Relaxed point defects in HfLiCu3S4 (P-43m)

Each is one defect in a periodic cell, named by the atoms that it adds and removes. Nearby atoms may have rearranged, and its site needn't be the most stable one. Unless it was free, the lattice is the bulk crystal's, which may come from another functional.

Cu in place of one S atom (Cu19Hf6Li6S23, charge -2, atomic moments summing to 0.6 μB), loosely relaxed in r2SCAN:
54
Lattice="-5.5777 -5.5777 5.5777 -5.5777 5.5777 5.5777 -5.5777 0 -11.1554" pbc="T T T"
Li -8.362 -2.714 -8.331
S -9.854 -1.392 -6.858
S -7.179 1.692 -6.772
Hf -5.543 0.057 -5.976
Cu -8.395 0.075 -5.574
Hf -11.091 -5.426 -5.19
Cu -11.419 -2.796 -5.073
S -6.92 -1.259 -4.399
S -4.201 1.321 -4.385
S -9.821 1.449 -4.255
Li -8.895 -3.448 -3.845
Cu -5.602 0.036 -2.989
Cu -11.316 -3.984 -2.94
Li -8.357 2.803 -2.879
Cu -9.725 5.365 -2.888
Cu -11.175 0.216 -2.775
S -4.271 -1.35 -1.523
S -9.806 -1.225 -1.442
S -6.9 1.413 -1.422
S -15.374 -1.225 -1.259
S -12.495 1.506 -1.328
S -9.501 3.949 -1.136
Cu -2.737 -0.113 -0.219
Cu -5.62 -2.772 -0.102
Cu -11.016 -2.742 -0.084
Hf -5.564 0.009 -0.078
Cu -8.383 0.061 -0.081
Hf -11.216 0.037 0.004
Cu -11.125 2.822 0.075
Cu -5.528 2.802 0.051
Cu -8.311 5.503 0.058
Cu -14.123 -0.582 0.646
S -6.968 -1.347 1.288
S -4.204 1.322 1.346
S -9.773 1.347 1.385
S -12.246 -1.513 1.493
S -6.861 4.229 1.478
Cu -5.569 -0.057 2.749
Li -8.375 2.807 2.743
Li -8.331 -2.864 2.796
Cu -11.035 -0.023 2.844
S -6.931 1.395 4.103
S -12.495 1.316 4.192
S -6.93 -4.166 4.301
S -9.71 -1.332 4.293
Cu -5.648 2.9 5.43
Hf -11.131 0.028 5.646
Hf -5.62 0.064 5.571
Cu -8.385 0.23 5.582
S -7.096 4.114 6.775
S -9.829 1.508 6.95
S -7.082 -1.089 7.039
Li -8.499 -2.642 8.366
Cu -11.18 0.068 8.552

Cu in place of one Hf atom (Cu19Hf5Li6S24, charge -3), loosely relaxed in r2SCAN:
54
Lattice="-5.5777 -5.5777 5.5777 -5.5777 5.5777 5.5777 -5.5777 0 -11.1554" pbc="T T T"
Cu -5.607 0.031 -8.573
Li -8.309 -2.699 -8.395
S -6.96 1.412 -6.964
Hf -5.576 -0.005 -5.697
Hf -11.155 0.004 -5.576
Cu -8.367 0.049 -5.614
S -6.932 -1.362 -4.271
S -4.21 1.332 -4.253
S -9.758 -4.162 -4.176
S -12.524 -1.341 -4.194
S -9.774 1.356 -4.201
Cu -5.568 -0.055 -2.851
Li -8.429 -2.831 -2.843
Cu -11.166 0.037 -2.774
Li -8.385 2.748 -2.811
S -15.328 -1.395 -1.382
S -4.208 -1.402 -1.433
S -6.923 1.337 -1.383
S -12.521 1.39 -1.37
S -9.747 4.161 -1.394
S -9.819 -1.349 -1.332
Cu -11.187 -2.798 0.035
Cu -5.54 -2.798 -0.035
Cu -14.134 0.001 0.022
Hf -11.246 -0.006 0.032
Cu -8.367 -0.01 0
Hf -5.491 -0.006 -0.027
Cu -2.598 0.006 -0.014
Cu -11.118 2.777 -0.043
Cu -5.608 2.778 0.045
Cu -8.365 5.474 0.003
S -6.915 -1.351 1.334
S -12.523 -1.409 1.438
S -1.402 -1.395 1.385
S -9.807 1.335 1.384
S -4.204 1.388 1.367
S -6.983 4.156 1.4
Li -8.304 -2.83 2.846
Cu -5.56 0.038 2.778
Li -8.351 2.748 2.815
Cu -11.162 -0.057 2.855
S -6.973 -4.163 4.175
S -4.208 -1.337 4.196
S -6.953 1.357 4.2
S -9.797 -1.36 4.277
S -12.518 1.332 4.255
Cu -5.576 -5.558 5.576
Cu -5.581 -2.912 5.58
Cu -8.365 0.051 5.614
Cu -5.583 2.944 5.574
Hf -11.157 -0.004 5.705
S -9.765 1.414 6.963
Li -8.42 -2.701 8.398
Cu -11.135 0.016 8.575

Hf in place of one S atom (Cu18Hf7Li6S23, charge +2), loosely relaxed in r2SCAN:
54
Lattice="-5.5777 -5.5777 5.5777 -5.5777 5.5777 5.5777 -5.5777 0 -11.1554" pbc="T T T"
Hf -5.699 0.157 -10.908
S -7.242 1.662 -6.908
S -9.913 4.337 -6.71
Hf -5.606 0.032 -5.969
Cu -8.442 0.033 -5.636
Cu -10.196 -2.908 -5.502
S -6.946 -1.298 -4.467
S -4.325 1.313 -4.383
S -9.932 1.229 -4.257
Hf -11.257 -3.025 -3.052
Cu -5.632 -0.037 -3.001
Cu -9.993 -5.396 -2.898
Li -8.367 2.655 -2.934
Cu -11.293 0.002 -2.78
Li -7.471 -2.098 -2.222
S -9.895 -1.556 -1.59
S -4.367 -1.489 -1.562
S -6.981 1.346 -1.385
S -12.467 1.346 -1.281
S -9.603 4.045 -1.338
Cu -2.781 -0.315 -0.329
Cu -13.773 -0.207 -0.152
Hf -5.557 -0.062 -0.099
Cu -11.26 -2.776 -0.01
Cu -5.671 -2.845 -0.045
Hf -10.994 0.009 0.019
Cu -5.609 2.726 0.034
Cu -11.102 2.814 -0.001
Cu -8.411 5.457 0.072
Cu -8.158 0.491 0.458
S -6.985 -1.338 1.334
S -4.2 1.283 1.28
S -12.442 -1.313 1.372
S -6.951 4.143 1.442
S -9.854 1.48 1.496
Cu -5.549 0.004 2.729
Li -8.406 -2.878 2.775
Cu -11.149 0.016 2.831
Li -3.47 2.939 2.77
Li -8.257 2.757 2.92
S -4.072 -1.312 4.051
S -7.051 -4.326 4.194
S -9.82 -1.395 4.226
S -6.913 1.205 4.224
S -12.6 1.278 4.221
Cu -8.449 0.06 5.525
Hf -5.644 -0.3 5.57
Hf -11.204 -0.061 5.626
Cu -5.712 2.704 5.635
S -7.11 4.111 6.795
S -9.861 1.37 6.946
S -7.246 -1.292 7.184
Li -8.331 2.708 8.279
Cu -11.208 0.008 8.472

Hf in place of one S atom (Cu18Hf7Li6S23, charge -2, atomic moments summing to 1.2 μB), loosely relaxed in r2SCAN:
54
Lattice="-5.5777 -5.5777 5.5777 -5.5777 5.5777 5.5777 -5.5777 0 -11.1554" pbc="T T T"
S -9.603 -1.325 -7.119
S -7.302 1.765 -6.79
S -9.904 4.375 -6.664
Hf -5.547 0.133 -6.144
Cu -8.412 0.063 -5.657
Hf -11.17 -0.494 -5.464
Hf -11.285 -5.315 -5.211
Cu -9.885 -2.931 -5.249
S -6.88 -1.241 -4.499
S -4.282 1.342 -4.429
S -9.934 1.194 -4.246
Li -8.053 -3.053 -3.264
Cu -9.789 -5.152 -2.961
Hf -11.206 -3.006 -3.018
Cu -5.596 -0.014 -3.036
Li -8.393 2.655 -2.973
Cu -11.36 0.104 -2.734
S -4.374 -1.52 -1.619
S -9.881 -1.374 -1.414
S -6.899 1.318 -1.43
S -9.545 4.039 -1.374
S -12.533 1.462 -1.236
Cu -2.629 -0.572 -0.58
Cu -5.64 -2.824 -0.069
Hf -5.465 -0.034 -0.077
Hf -11.148 0.067 0.039
Cu -5.677 2.746 0.04
Cu -11.021 2.889 -0.008
Cu -8.384 5.479 0.013
Cu -11.292 -2.702 0.067
Cu -8.256 0.172 0.102
Cu -14.103 0.389 0.383
S -6.928 -1.359 1.285
S -12.521 -1.256 1.449
S -9.731 1.39 1.403
S -4.359 1.41 1.419
S -6.993 4.168 1.43
Li -8.401 -2.889 2.734
Cu -11.083 -0.014 2.848
Cu -5.565 -0.045 2.794
Li -8.216 2.62 2.926
Li -3.307 2.945 2.925
S -7.12 -4.334 4.193
S -12.523 1.31 4.211
S -9.805 -1.399 4.271
S -6.911 1.103 4.29
Cu -5.665 2.713 5.539
Hf -11.186 -0.038 5.652
Cu -8.418 0.073 5.67
S -7.137 4.057 6.748
S -9.882 1.408 6.976
S -7.337 -1.19 7.315
Li -8.328 2.727 8.304
Cu -11.3 -0.123 8.57

Hf in place of one S atom (Cu18Hf7Li6S23, charge -4, atomic moments summing to 1.1 μB), loosely relaxed in r2SCAN:
54
Lattice="-5.5777 -5.5777 5.5777 -5.5777 5.5777 5.5777 -5.5777 0 -11.1554" pbc="T T T"
S -9.568 -1.302 -7.131
S -7.318 1.813 -6.751
S -9.937 4.35 -6.676
Hf -5.52 0.188 -6.229
Cu -8.374 0.071 -5.65
Hf -11.118 -0.563 -5.421
Hf -11.312 -5.281 -5.224
Cu -9.877 -2.952 -5.181
S -6.841 -1.2 -4.479
S -9.934 1.211 -4.237
Li -8.075 -2.923 -3.194
Cu -9.784 -5.065 -2.98
Hf -11.201 -2.992 -3.035
Cu -5.557 0.038 -3.035
Li -8.404 2.664 -2.99
Cu -11.33 0.119 -2.712
S -4.38 -1.512 -1.652
S -9.915 -1.332 -1.398
S -6.914 1.306 -1.445
S -9.546 4.027 -1.379
S -12.566 1.5 -1.229
Cu -2.633 -0.643 -0.57
Cu -5.567 -2.819 -0.086
Hf -5.472 -0.037 -0.089
Cu -8.361 5.517 -0.057
Cu -8.323 0.018 -0.029
Cu -5.682 2.743 -0.004
Cu -11.028 2.922 -0.007
Cu -11.233 -2.684 0.062
Hf -11.171 0.093 0.064
Cu -14.077 0.502 0.432
S -9.823 -4.223 1.139
S -6.917 -1.385 1.262
S -9.703 1.376 1.408
S -4.374 1.42 1.409
S -7.04 4.112 1.372
S -12.519 -1.243 1.479
Li -8.431 -2.883 2.701
Cu -5.54 -0.061 2.799
Cu -11.066 -0.003 2.875
Li -3.291 2.92 2.946
Li -8.219 2.586 2.956
S -7.202 -4.386 4.151
S -12.471 1.314 4.233
S -9.812 -1.406 4.287
S -6.892 1.073 4.283
Cu -5.688 2.722 5.538
Cu -8.382 0.029 5.642
Hf -11.156 -0.026 5.707
S -7.141 4.062 6.776
S -9.78 1.476 6.874
S -7.355 -1.182 7.345
Li -8.325 2.734 8.322
Cu -11.593 -0.463 8.712

Hf in place of one S atom (Cu18Hf7Li6S23, charge +3, atomic moments summing to 0.7 μB), loosely relaxed in r2SCAN:
54
Lattice="-5.5777 -5.5777 5.5777 -5.5777 5.5777 5.5777 -5.5777 0 -11.1554" pbc="T T T"
Hf -5.672 -0.001 -10.849
S -9.689 -1.405 -7.026
S -7.249 1.634 -6.93
S -9.896 4.277 -6.723
Hf -5.599 0.052 -5.954
Cu -8.453 -0.011 -5.609
Cu -10.248 -3.044 -5.508
S -6.915 -1.291 -4.473
S -4.324 1.339 -4.385
S -9.927 1.217 -4.256
Cu -9.734 -5.229 -2.995
Hf -11.303 -2.971 -3.014
Cu -5.627 -0.004 -2.995
Li -8.356 2.646 -2.941
Cu -11.303 0.017 -2.779
Li -7.485 -2.088 -2.233
S -9.915 -1.541 -1.584
S -4.337 -1.446 -1.565
S -6.983 1.37 -1.382
S -9.625 4.149 -1.442
S -12.484 1.35 -1.28
Cu -2.786 -0.251 -0.264
Cu -5.665 -2.839 -0.07
Cu -13.807 -0.191 -0.115
Hf -5.576 -0.065 -0.109
Cu -11.104 2.829 -0.052
Cu -11.283 -2.766 -0.002
Hf -11.006 0.027 0.028
Cu -5.601 2.728 0.058
Cu -8.421 5.476 0.057
Cu -8.168 0.495 0.448
S -7.006 -1.353 1.315
S -4.195 1.238 1.291
S -12.448 -1.294 1.386
S -9.857 1.51 1.466
S -6.965 4.171 1.459
Cu -5.562 -0.069 2.72
Li -3.507 2.933 2.712
Li -8.371 -2.901 2.817
Cu -11.132 0.036 2.83
Li -8.269 2.763 2.915
S -9.821 -1.394 4.235
S -6.905 1.183 4.196
S -12.604 1.288 4.199
S -6.924 -4.287 4.334
Cu -8.471 0.09 5.494
Hf -5.657 -0.283 5.57
Hf -11.221 -0.056 5.621
Cu -5.717 2.655 5.6
S -7.147 4.025 6.782
S -9.873 1.376 6.938
S -7.256 -1.278 7.174
Li -8.356 2.658 8.3
Cu -11.2 0.02 8.496

Hf in place of one S atom (Cu18Hf7Li6S23, charge +1, atomic moments summing to 0.6 μB), loosely relaxed in r2SCAN:
54
Lattice="-5.5777 -5.5777 5.5777 -5.5777 5.5777 5.5777 -5.5777 0 -11.1554" pbc="T T T"
S -9.636 -1.366 -7.074
S -7.29 1.681 -6.868
Hf -5.58 0.051 -6.067
Cu -8.437 0.013 -5.632
Cu -9.885 -2.984 -5.298
Hf -11.324 -5.338 -5.244
S -6.892 -1.291 -4.517
S -4.34 1.327 -4.429
S -9.947 1.193 -4.259
Cu -9.785 -5.2 -2.989
Hf -11.349 -3.013 -3.028
Cu -5.634 -0.039 -3.026
Li -8.363 2.622 -2.936
Cu -11.362 0.051 -2.771
Li -7.7 -2.286 -2.48
S -4.387 -1.556 -1.646
S -9.935 -1.517 -1.555
S -6.905 1.314 -1.406
S -9.571 4.069 -1.398
S -12.519 1.411 -1.242
S -15.44 -1.147 -1.041
Cu -2.634 -0.595 -0.621
Cu -5.654 -2.841 -0.078
Hf -5.433 -0.054 -0.094
Cu -11.345 -2.759 0.042
Hf -11.088 0.013 0.011
Cu -11.025 2.829 -0.048
Cu -8.413 5.464 0.047
Cu -5.651 2.73 0.061
Cu -14.04 0.274 0.264
Cu -8.128 0.367 0.341
S -6.907 -1.355 1.301
S -12.521 -1.245 1.41
S -9.789 1.41 1.416
S -4.286 1.386 1.394
S -6.978 4.161 1.441
Li -8.392 -2.877 2.744
Cu -11.118 -0.003 2.83
Cu -5.548 -0.013 2.755
Li -8.234 2.656 2.88
Li -3.489 2.969 2.918
S -7.102 -4.353 4.185
S -9.82 -1.399 4.241
S -12.576 1.286 4.209
S -6.897 1.149 4.252
Hf -5.63 -0.389 5.587
Hf -11.208 -0.058 5.633
Cu -8.446 0.056 5.562
Cu -5.669 2.715 5.585
S -7.146 4.063 6.736
S -9.866 1.363 6.952
S -7.293 -1.271 7.211
Li -8.34 2.712 8.273
Cu -11.219 -0.048 8.531

Hf in place of one S atom (Cu18Hf7Li6S23, charge -1, atomic moments summing to 0.6 μB), loosely relaxed in r2SCAN:
54
Lattice="-5.5777 -5.5777 5.5777 -5.5777 5.5777 5.5777 -5.5777 0 -11.1554" pbc="T T T"
S -9.613 -1.355 -7.097
S -7.345 1.749 -6.798
Hf -5.565 0.127 -6.137
Cu -8.43 0.041 -5.651
Hf -11.185 -0.504 -5.478
Hf -11.28 -5.309 -5.219
Cu -9.888 -2.945 -5.189
S -6.879 -1.25 -4.505
S -4.306 1.344 -4.429
S -9.958 1.18 -4.239
Li -7.963 -3.073 -3.293
Cu -9.793 -5.102 -2.964
Hf -11.287 -2.979 -3.003
Cu -5.596 -0.026 -3.036
Li -8.385 2.644 -2.972
Cu -11.384 0.079 -2.738
S -4.364 -1.524 -1.627
S -9.903 -1.457 -1.498
S -6.897 1.327 -1.414
S -9.561 4.069 -1.409
S -12.518 1.44 -1.213
S -15.469 -1.18 -1.061
Cu -2.614 -0.586 -0.588
Cu -5.626 -2.821 -0.066
Hf -5.439 -0.035 -0.087
Cu -11.321 -2.718 0.05
Hf -11.08 0.037 0.013
Cu -5.667 2.748 0.045
Cu -11.015 2.879 -0.035
Cu -8.401 5.477 0.015
Cu -8.161 0.319 0.271
Cu -14.075 0.392 0.365
S -6.908 -1.347 1.297
S -12.507 -1.219 1.417
S -9.756 1.428 1.419
S -4.331 1.407 1.41
S -6.991 4.172 1.426
Li -8.389 -2.88 2.738
Cu -11.101 0.017 2.836
Cu -5.543 -0.041 2.792
Li -8.194 2.634 2.937
Li -3.423 2.937 2.962
S -7.103 -4.341 4.196
S -12.539 1.326 4.213
S -9.819 -1.388 4.256
S -6.902 1.096 4.29
Cu -5.662 2.713 5.549
Hf -11.196 -0.033 5.646
Cu -8.43 0.035 5.627
S -7.119 4.068 6.753
S -9.873 1.395 6.957
S -7.373 -1.226 7.313
Li -8.329 2.722 8.299
Cu -11.285 -0.123 8.564

Hf in place of one S atom (Cu18Hf7Li6S23, charge -3, atomic moments summing to 1.8 μB), loosely relaxed in r2SCAN:
54
Lattice="-5.5777 -5.5777 5.5777 -5.5777 5.5777 5.5777 -5.5777 0 -11.1554" pbc="T T T"
S -9.567 -1.283 -7.123
S -7.28 1.809 -6.755
S -9.935 4.342 -6.683
Hf -5.537 0.168 -6.154
Cu -8.393 0.106 -5.644
Hf -11.139 -0.515 -5.438
Cu -9.904 -2.932 -5.309
Hf -11.279 -5.286 -5.224
S -6.863 -1.217 -4.482
S -4.25 1.352 -4.416
S -9.933 1.22 -4.233
S -12.905 -1.19 -3.815
Li -8.098 -3.007 -3.265
Hf -11.158 -3.028 -3.077
Cu -9.82 -5.216 -2.951
Cu -5.576 0.015 -3.031
Li -8.4 2.668 -2.979
Cu -11.308 0.097 -2.71
S -4.375 -1.503 -1.63
S -9.873 -1.323 -1.385
S -6.903 1.313 -1.443
S -9.544 4.034 -1.36
S -12.575 1.487 -1.223
Cu -2.632 -0.607 -0.548
Cu -5.6 -2.817 -0.091
Hf -5.476 -0.028 -0.082
Cu -8.308 0.058 0
Cu -5.679 2.752 0.004
Cu -11.043 2.896 -0.015
Cu -8.372 5.501 -0.014
Cu -11.211 -2.682 0.06
Hf -11.179 0.078 0.053
Cu -14.104 0.46 0.408
S -6.918 -1.372 1.273
S -9.712 1.37 1.395
S -4.379 1.421 1.41
S -7.025 4.132 1.384
S -12.531 -1.241 1.472
Li -8.408 -2.873 2.725
Cu -5.557 -0.045 2.8
Cu -11.079 -0.005 2.864
Li -8.231 2.594 2.939
Li -3.271 2.914 2.939
S -7.172 -4.371 4.165
S -12.501 1.312 4.224
S -9.809 -1.396 4.284
S -6.9 1.095 4.294
Cu -5.688 2.723 5.558
Hf -11.168 -0.023 5.685
Cu -8.392 0.048 5.661
S -7.128 4.083 6.785
S -9.814 1.46 6.892
Li -8.321 2.739 8.311
Cu -11.52 -0.373 8.67

Hf in place of one S atom (Cu18Hf7Li6S23, charge -5, atomic moments summing to 0.6 μB), loosely relaxed in r2SCAN:
54
Lattice="-5.5777 -5.5777 5.5777 -5.5777 5.5777 5.5777 -5.5777 0 -11.1554" pbc="T T T"
S -9.574 -1.313 -7.137
S -7.335 1.825 -6.764
S -9.973 4.334 -6.721
Hf -5.523 0.194 -6.287
Cu -8.352 0.033 -5.664
Hf -11.111 -0.588 -5.415
Hf -11.296 -5.288 -5.238
Cu -9.875 -2.969 -5.181
S -6.818 -1.188 -4.458
S -4.259 1.349 -4.456
S -9.917 1.201 -4.259
S -12.932 -1.168 -3.787
Li -8.108 -2.872 -3.193
Cu -9.78 -5.056 -2.993
Hf -11.193 -2.991 -3.044
Cu -5.538 0.061 -3.006
Li -8.409 2.658 -3.004
Li -13.887 2.723 -2.823
Cu -11.236 0.079 -2.712
S -4.38 -1.511 -1.644
S -9.906 -1.359 -1.392
S -6.902 1.311 -1.437
S -9.551 4.005 -1.397
S -12.56 1.496 -1.222
Cu -2.646 -0.651 -0.529
Cu -5.549 -2.814 -0.077
Hf -5.464 -0.03 -0.069
Cu -8.308 0.065 -0.003
Cu -5.705 2.75 0.017
Cu -11.04 2.931 -0.013
Cu -11.219 -2.684 0.05
Hf -11.161 0.09 0.057
Cu -14.041 0.526 0.462
S -6.922 -1.393 1.269
S -7.094 4.119 1.343
S -9.7 1.376 1.417
S -4.405 1.431 1.443
S -12.516 -1.25 1.491
Li -8.471 -2.918 2.695
Cu -5.569 -0.069 2.817
Cu -11.049 0.002 2.875
Li -3.271 2.933 2.924
Li -8.212 2.591 2.966
S -7.229 -4.402 4.158
S -12.436 1.335 4.214
S -9.821 -1.42 4.303
S -6.912 1.067 4.301
Cu -13.945 0.015 5.4
Cu -5.687 2.723 5.547
Hf -11.163 -0.018 5.719
Cu -8.384 0.012 5.664
S -7.125 4.061 6.801
S -9.782 1.475 6.889
Cu -11.653 -0.486 8.699

Hf in place of one Li atom (Cu18Hf7Li5S24, charge +3), loosely relaxed in r2SCAN:
54
Lattice="-5.5777 -5.5777 5.5777 -5.5777 5.5777 5.5777 -5.5777 0 -11.1554" pbc="T T T"
Cu -5.671 -0.096 -8.331
S -6.952 1.343 -6.93
Cu -8.408 0.045 -5.639
Hf -5.589 -0.019 -5.564
S -9.754 -4.192 -4.169
S -6.977 -1.426 -4.176
S -4.22 1.345 -4.204
S -9.788 1.37 -4.211
Hf -8.367 -2.803 -2.794
Cu -11.222 0.043 -2.835
Li -8.368 2.748 -2.792
Cu -5.509 0.044 -2.747
S -9.754 -1.431 -1.4
S -4.182 -1.353 -1.356
S -12.507 1.345 -1.379
S -6.944 1.371 -1.374
S -9.794 4.204 -1.358
Cu -13.91 -0.095 -0.11
Cu -11.069 2.735 -0.082
Hf -11.146 -0.02 -0.015
Hf -5.557 0.022 0.02
Cu -2.784 0.049 0.021
Hf -0.009 -0.003 -0.008
Cu -5.576 2.801 -0.009
Cu -11.234 -2.841 0.08
Cu -5.488 -2.745 0.08
Cu -8.325 0.038 0.052
Cu -8.401 5.483 0.099
S -9.779 1.338 1.345
S -12.519 -1.375 1.353
S -6.934 -1.36 1.385
S -1.369 -1.358 1.354
S -4.202 1.409 1.371
S -6.928 4.222 1.376
Li -8.34 -2.767 2.804
Li -2.813 -2.768 2.775
Cu -11.071 -0.089 2.752
Cu -5.569 0.051 2.787
Li -8.354 2.802 2.812
S -6.937 -4.207 4.218
S -9.788 -1.351 4.217
S -4.216 -1.358 4.192
S -12.563 1.382 4.167
S -6.949 1.402 4.195
Cu -5.645 -2.753 5.509
Cu -8.372 0.046 5.547
Hf -11.149 0.002 5.587
Hf -5.599 0.019 5.555
Cu -5.581 2.796 5.575
S -6.97 -1.359 6.931
S -9.786 1.368 6.935
Li -8.381 -2.773 8.341
Cu -11.153 0.028 8.366
S -9.808 -1.353 9.775

Hf in place of one Li atom (Cu18Hf7Li5S24, charge +2, atomic moments summing to 0.6 μB), loosely relaxed in r2SCAN:
54
Lattice="-5.5777 -5.5777 5.5777 -5.5777 5.5777 5.5777 -5.5777 0 -11.1554" pbc="T T T"
Cu -5.64 -0.071 -8.348
S -6.938 1.362 -6.953
Hf -5.593 -0.024 -5.581
Cu -8.396 0.061 -5.636
S -9.761 -4.21 -4.205
S -6.971 -1.4 -4.194
S -4.22 1.342 -4.213
S -9.791 1.372 -4.213
Hf -8.37 -2.805 -2.793
Cu -11.211 0.038 -2.824
Cu -5.518 0.041 -2.756
Li -8.367 2.75 -2.791
S -9.759 -1.401 -1.383
S -4.19 -1.355 -1.353
S -12.507 1.342 -1.37
S -6.942 1.372 -1.371
S -9.785 4.205 -1.375
Cu -13.916 -0.098 -0.088
Cu -11.076 2.746 -0.067
Hf -11.141 -0.024 0.002
Hf -5.564 0.018 0.015
Cu -2.781 0.042 0.013
Cu -5.576 2.8 -0.007
Cu -11.226 -2.831 0.066
Cu -5.494 -2.756 0.079
Cu -8.338 0.055 0.052
Cu -8.395 5.479 0.081
S -12.528 -1.375 1.37
S -6.939 -1.358 1.379
S -1.364 -1.354 1.356
S -9.792 1.359 1.37
S -4.2 1.401 1.37
S -6.933 4.201 1.385
Li -8.356 -2.769 2.793
Li -2.799 -2.771 2.784
Cu -11.103 -0.063 2.77
Cu -5.57 0.04 2.787
Li -8.366 2.799 2.811
S -6.947 -4.211 4.195
S -4.211 -1.355 4.197
S -9.794 -1.348 4.215
S -12.553 1.369 4.2
S -6.951 1.395 4.197
S -4.225 4.202 4.187
Cu -5.643 -2.761 5.506
Hf -11.158 0.005 5.599
Cu -8.374 0.038 5.555
Hf -5.592 0.015 5.56
Cu -5.58 2.796 5.574
S -6.963 -1.361 6.928
S -9.777 1.363 6.956
Li -8.368 -2.778 8.342
Cu -11.153 0.003 8.365
Hf -11.155 0.001 11.133

Hf in place of one Cu atom (Cu17Hf7Li6S24, charge +3), relaxed in r2SCAN:
54
Lattice="-5.5777 -5.5777 5.5777 -5.5777 5.5777 5.5777 -5.5777 0 -11.1554" pbc="T T T"
Cu -5.647 -0.169 -8.368
S -6.94 1.351 -6.989
Hf -11.156 -0.003 -5.569
Cu -8.367 -0.025 -5.581
Hf -5.579 0.001 -5.582
Cu -11.223 2.781 -5.415
S -9.869 -4.265 -4.254
S -12.506 -1.409 -4.209
S -6.933 -1.364 -4.199
S -9.788 1.349 -4.17
Li -8.229 -2.788 -2.788
Cu -11.081 -0.169 -2.784
Cu -5.546 0.033 -2.794
Li -8.406 2.7 -2.692
S -9.651 -1.412 -1.418
S -4.218 -1.359 -1.383
S -6.911 1.397 -1.386
S -9.801 4.173 -1.363
S -12.428 1.318 -1.33
Cu -11.082 -2.793 -0.163
Cu -8.367 -5.56 -0.009
Cu -5.575 -2.777 -0.003
Hf -13.942 -0.065 -0.012
Hf -10.858 -0.007 0.015
Cu -8.246 0.031 0.002
Hf -5.578 0.008 0.002
Cu -2.908 0.034 -0.008
Hf -0.297 -0.009 -0.009
Cu -5.574 2.81 -0.001
Cu -11.096 2.782 0.144
S -9.789 -4.178 1.32
S -12.401 -1.369 1.35
S -6.934 -1.363 1.383
S -1.498 -1.417 1.423
S -9.651 1.434 1.411
S -4.239 1.395 1.385
S -6.956 4.241 1.379
Li -8.454 -2.701 2.708
Li -2.751 2.698 2.694
Li -2.923 -2.789 2.79
Cu -5.604 0.031 2.796
Cu -11.041 0.151 2.796
Li -8.275 2.877 2.875
S -7.072 -4.145 4.166
S -4.221 -1.363 4.2
S -9.774 -1.334 4.201
S -12.505 1.374 4.187
S -4.341 4.204 4.22
S -6.94 1.396 4.257
Cu -5.627 -2.8 5.439
Hf -11.156 0.003 5.58
Cu -8.366 0.019 5.589
S -9.799 1.374 6.966
Cu -11.253 0.147 8.364

One interstitial Cu atom (Cu37Hf12Li12S48, charge +1), relaxed in r2SCAN:
109
Lattice="5.5777 11.1554 5.5777 5.5777 5.5777 -11.1554 -5.5777 11.1554 -5.5777" pbc="T T T"
Hf 0.004 16.742 -16.715
Li 2.773 13.948 -13.938
Cu -0.102 16.635 -13.899
Li 2.789 19.526 -13.775
S 4.203 12.532 -12.505
S 1.372 15.373 -12.514
Cu 5.537 8.368 -11.156
Cu 2.788 11.134 -11.16
Cu -0.005 13.952 -11.159
Cu 2.802 16.736 -11.128
Hf 0.018 16.754 -11.139
Cu 5.577 19.519 -11.143
Cu 2.782 22.321 -11.142
Hf 5.57 22.305 -11.135
S 4.212 9.789 -9.788
S 1.379 12.52 -9.789
S 6.942 12.521 -9.788
S -1.355 15.388 -9.774
S 4.217 15.358 -9.775
S 1.38 18.123 -9.77
S 6.948 18.106 -9.781
S 4.192 20.939 -9.781
S 6.939 23.682 -9.771
Li -2.792 13.943 -8.521
Li 2.788 8.352 -8.364
Cu 0.102 11.06 -8.403
Cu 5.565 11.162 -8.368
Li 2.792 13.95 -8.368
Cu 5.58 16.738 -8.358
Cu 0.014 16.756 -8.35
Li 8.356 19.529 -8.371
Cu 5.56 22.308 -8.359
Li 8.364 13.952 -8.349
Li 2.797 19.529 -8.345
S -1.397 12.554 -6.962
S 4.211 6.951 -6.935
S 1.372 9.786 -6.933
S 6.934 9.81 -6.941
S 4.203 12.533 -6.95
S 1.356 15.371 -6.933
S 6.953 15.371 -6.945
S 4.202 18.099 -6.94
S 9.789 18.103 -6.932
S 1.358 20.933 -6.945
S 6.939 20.944 -6.949
S 4.197 23.688 -6.942
Cu 2.793 5.576 -5.585
Cu -0.02 8.368 -5.579
Cu 5.572 8.384 -5.556
Cu -2.79 11.126 -5.577
Hf -0.008 11.164 -5.583
Cu 2.784 11.167 -5.584
Hf 5.565 11.17 -5.568
Cu 0.033 13.944 -5.567
Cu -2.781 13.963 -5.567
Cu 5.579 13.952 -5.581
Cu 2.787 16.722 -5.583
Hf 5.579 16.734 -5.574
Cu 8.365 16.745 -5.569
Cu -0.014 19.517 -5.575
Cu 5.576 19.522 -5.578
Cu 2.779 22.305 -5.582
Hf 5.571 22.318 -5.583
Hf -0.01 16.726 -5.55
S 1.361 6.961 -4.211
S -1.374 9.798 -4.209
S 4.194 9.8 -4.201
S 1.363 12.524 -4.21
S 6.943 12.534 -4.206
S -4.183 12.559 -4.187
S -1.405 15.335 -4.18
S 4.202 15.365 -4.21
S 9.781 15.365 -4.212
S 1.38 18.118 -4.224
S 6.947 18.105 -4.205
S 4.209 20.944 -4.207
Cu -0.106 5.689 -2.826
Li 2.792 8.373 -2.79
Cu 0.003 11.146 -2.789
Cu 5.574 11.159 -2.784
Li 8.353 13.933 -2.785
Li 2.798 13.953 -2.776
Cu 5.575 16.726 -2.792
Li 2.808 19.529 -2.78
Cu 0.136 16.876 -2.726
S 1.393 4.185 -1.391
S 4.207 6.938 -1.35
S 1.375 9.783 -1.372
S -1.352 12.513 -1.36
S 4.201 12.524 -1.369
S 1.376 15.381 -1.361
S 6.953 15.359 -1.372
S -1.355 18.119 -1.356
S 4.213 18.101 -1.369
S 1.366 20.954 -1.358
Hf 0.007 5.57 -0.007
Cu 2.785 5.611 0.01
Cu 0.006 8.364 -0.003
Hf 0.013 11.144 0.011
Hf 5.563 11.145 -0.003
Cu 2.788 11.159 0.002
Cu 5.569 13.939 -0.006
Hf 5.586 16.728 -0.007
Cu 2.789 16.758 0.011
Cu 0.022 19.524 0.017
S 4.198 9.781 1.376
S 6.926 12.511 1.372
S 4.203 15.376 1.372
Cu 5.56 11.146 2.798
